SrSc4Ge2P2 (P4/mmm)

SrSc4Ge2P2 was built from SrSc4C2P2 (P4/mmm; itself a randomly generated crystal) by replacing C by Ge.

The geometry is from r2SCAN (our DFT code, 500 eV cutoff) under symmetry constraints. Values from PBE (our DFT code), the machine-learned potential PET-OMAD-S and r2SCAN+D3(BJ) (our DFT code) follow a separate relaxation.

Computing times, on virtual CPUs of a shared Intel Xeon (Granite Rapids) server
Method | k-points | One run
r2SCAN (our DFT code) | 8×8×4 | 73 s on 1 CPU
r2SCAN (VASP) | 8×8×4 | not given
PBE (our DFT code) | 8×8×4 | 32 s on 1 CPU
r2SCAN+D3(BJ) (our DFT code) | 8×8×4 | 3.4 min on 1 CPU
PET-OMAD-S | n/a | under 1 s on 1 CPU
One run is the wall time to compute the 9-atom cell from scratch, at fixed geometry with those k-points, plus any analysis of its bands, orbitals and charges, which differs between methods.

A machine-learned potential finds that this structure, once disturbed, distorts and gains at least 350 meV per atom. The density of states is a broadened average over interpolated bands, and can be 20% or more from the value at the Fermi level itself. The orbitals' densities at the program's own Fermi level add up to more than the r2SCAN density of states. Two such values in three are over 10% too low, and some by half. The formation energy's elemental references include orthorhombic P.

Method | Formation energy (eV/atom) | Volume per atom (Å³) | Density of states at E_F (states/eV per atom) | Highest phonon at Γ (cm⁻¹)
r2SCAN | −0.577 | 25.65 | 0.19 | n/a
PBE | −0.449 | 25.89 | 0.27 | 476
PET-OMAD-S | −0.466 | 25.05 | n/a | 497
r2SCAN+D3(BJ) | −0.576 | 25.21 | 0.19 | 496

It has no band gap in r2SCAN, and the states at the Fermi level are mainly Sc d.

At 0 K, PBE finds it unstable, with imaginary vibration at the zone centre (down to 132i cm⁻¹).

data_SrSc4Ge2P2
_symmetry_space_group_name_H-M 'P4/mmm'
_symmetry_Int_Tables_number 123
_cell_length_a 4.727
_cell_length_b 4.727
_cell_length_c 10.33
_cell_angle_alpha 90
_cell_angle_beta 90
_cell_angle_gamma 90
loop_
_atom_site_label
_atom_site_fract_x
_atom_site_fract_y
_atom_site_fract_z
Ge1 0 0 0.5
Ge2 0 0 0
P1 0.5 0.5 0.1798
Sc1 0 0.5 0
Sc2 0 0 0.2537
Sr1 0.5 0.5 0.5